Relaxed surfaces of NbVAs2 (P21/m)

Miller indices refer to the conventional cell with roughly a = 6.2 Å, b = 3.4 Å, c = 6.3 Å, beta = 90.5°. A slab's termination, or an adsorbate's site, needn't be the most stable one. Unless it was free, the lattice is the bulk crystal's, which may come from another functional.

A (101) slab (24 As, 12 Nb and 12 V atoms), relaxed in r2SCAN:
48
Lattice="3.4797 0 0 0 17.7792 0 0 0 27.0528" pbc="T T F"
As 0.87 3.228 7.398
As 0.87 12.118 7.398
As 0.87 7.155 8.028
As 0.87 16.045 8.028
Nb 2.61 5.066 8.24
Nb 2.61 13.955 8.24
V 0.87 0.766 8.329
V 0.87 9.655 8.329
V 2.61 7.7 9.902
V 2.61 16.59 9.902
As 2.61 1.329 10.042
Nb 0.87 3.382 9.994
As 2.61 10.219 10.042
Nb 0.87 12.272 9.994
As 2.61 5.201 10.776
As 2.61 14.09 10.776
As 0.87 7.57 11.801
As 0.87 16.459 11.801
As 0.87 2.51 12.619
V 0.87 5.028 12.648
As 0.87 11.4 12.619
V 0.87 13.918 12.648
Nb 2.61 0.48 12.656
Nb 2.61 9.37 12.656
V 2.61 3.044 14.404
As 2.61 5.563 14.434
Nb 0.87 7.593 14.396
V 2.61 11.934 14.404
As 2.61 14.452 14.434
Nb 0.87 16.482 14.396
As 2.61 0.503 15.252
As 2.61 9.393 15.252
As 0.87 2.872 16.277
As 0.87 11.762 16.277
As 0.87 6.743 17.011
As 0.87 15.633 17.011
Nb 2.61 4.69 17.059
Nb 2.61 13.58 17.059
V 0.87 0.373 17.151
V 0.87 9.262 17.151
V 2.61 7.307 18.723
V 2.61 16.196 18.723
Nb 0.87 3.007 18.813
Nb 0.87 11.897 18.813
As 2.61 0.917 19.025
As 2.61 9.807 19.025
As 2.61 4.844 19.654
As 2.61 13.734 19.654

A (10-1) slab (24 As, 12 Nb and 12 V atoms), relaxed in r2SCAN:
48
Lattice="3.4797 0 0 0 17.7679 0 0 0 26.8038" pbc="T T F"
As 0.87 5.441 7.402
As 0.87 14.325 7.402
As 0.87 1.65 7.804
As 0.87 10.534 7.804
V 2.61 3.596 8.047
V 2.61 12.48 8.047
Nb 0.87 7.946 8.25
Nb 0.87 16.83 8.25
Nb 2.61 0.91 9.711
Nb 2.61 9.794 9.711
V 0.87 5.357 9.935
V 0.87 14.241 9.935
As 2.61 7.247 10.032
As 2.61 16.131 10.032
As 2.61 3.579 10.52
As 2.61 12.463 10.52
As 0.87 1.069 11.791
As 0.87 9.953 11.791
As 0.87 6.309 12.44
As 0.87 15.193 12.44
Nb 0.87 3.724 12.533
V 2.61 8.202 12.481
Nb 0.87 12.608 12.533
V 2.61 17.086 12.481
V 0.87 1.091 14.322
Nb 2.61 5.569 14.271
V 0.87 9.975 14.322
Nb 2.61 14.453 14.271
As 2.61 2.983 14.364
As 2.61 11.867 14.364
As 2.61 8.224 15.013
As 2.61 17.108 15.013
As 0.87 5.714 16.284
As 0.87 14.598 16.284
As 0.87 2.046 16.772
As 0.87 10.93 16.772
V 2.61 3.935 16.869
V 2.61 12.819 16.869
Nb 0.87 8.383 17.093
Nb 0.87 17.266 17.093
Nb 2.61 1.346 18.554
Nb 2.61 10.23 18.554
V 0.87 5.697 18.756
V 0.87 14.581 18.756
As 2.61 7.643 19
As 2.61 16.527 19
As 2.61 3.851 19.402
As 2.61 12.735 19.402

A (011) slab (32 As, 16 Nb and 16 V atoms), relaxed in r2SCAN:
64
Lattice="6.1378 0 0 -0.0081 14.6165 0 0 0 25.9701" pbc="T T F"
As 4.792 2.849 7.401
As 4.293 6.505 7.388
As 4.788 10.158 7.401
As 4.289 13.814 7.388
Nb 5.997 0.761 8.413
V 3.139 4.412 8.354
Nb 5.993 8.069 8.413
V 3.135 11.72 8.354
V 3.2 1.346 8.648
V 3.196 8.654 8.648
Nb 6.021 5.032 8.674
Nb 6.017 12.34 8.674
As 1.348 2.909 9.246
As 1.344 10.217 9.246
As 1.852 6.572 9.262
As 1.848 13.881 9.262
As 4.244 4.818 10.511
As 4.239 12.126 10.511
As 4.784 1.182 10.574
As 4.78 8.49 10.574
V 2.98 2.746 11.319
Nb 0.042 6.321 11.28
V 2.976 10.055 11.319
Nb 0.038 13.629 11.28
Nb 6.113 3.323 11.623
V 3.104 6.919 11.621
Nb 6.109 10.631 11.623
V 3.1 14.227 11.621
As 1.32 1.177 12.428
As 1.316 8.485 12.428
As 1.86 4.855 12.465
As 1.856 12.163 12.465
As 4.269 3.135 13.505
As 4.81 6.813 13.542
As 4.265 10.443 13.505
As 4.806 14.121 13.542
V 3.026 1.071 14.349
Nb 0.017 4.666 14.347
V 3.022 8.379 14.349
Nb 0.013 11.975 14.347
Nb 6.088 1.668 14.691
V 3.15 5.243 14.651
Nb 6.084 8.977 14.691
V 3.146 12.552 14.651
As 1.346 6.808 15.397
As 1.342 14.116 15.397
As 1.886 3.172 15.46
As 1.882 10.48 15.46
As 4.278 1.417 16.708
As 4.782 5.081 16.724
As 4.274 8.725 16.708
As 4.778 12.389 16.724
Nb 0.109 2.958 17.296
V 2.93 6.643 17.322
Nb 0.105 10.266 17.296
V 2.926 13.952 17.322
V 2.991 3.577 17.616
Nb 0.132 7.229 17.557
V 2.987 10.886 17.616
Nb 0.128 14.537 17.557
As 1.836 1.484 18.583
As 1.337 5.14 18.569
As 1.832 8.792 18.583
As 1.333 12.448 18.569

A (001) slab (8 As, 4 Nb and 4 V atoms), relaxed in r2SCAN:
16
Lattice="3.4797 0 0 0 6.1378 0 0 0 26.7075" pbc="T T F"
As 0.87 1.31 7.366
V 2.61 2.896 8.352
Nb 2.61 0.037 8.922
As 0.87 4.294 9.541
As 2.61 1.843 10.699
Nb 0.87 0 11.395
V 0.87 3.126 12.035
As 2.61 4.792 12.895
As 0.87 1.341 13.813
V 2.61 3.008 14.672
Nb 2.61 6.133 15.313
As 0.87 4.291 16.009
As 2.61 1.839 17.166
Nb 0.87 6.097 17.786
V 0.87 3.238 18.356
As 2.61 4.824 19.341
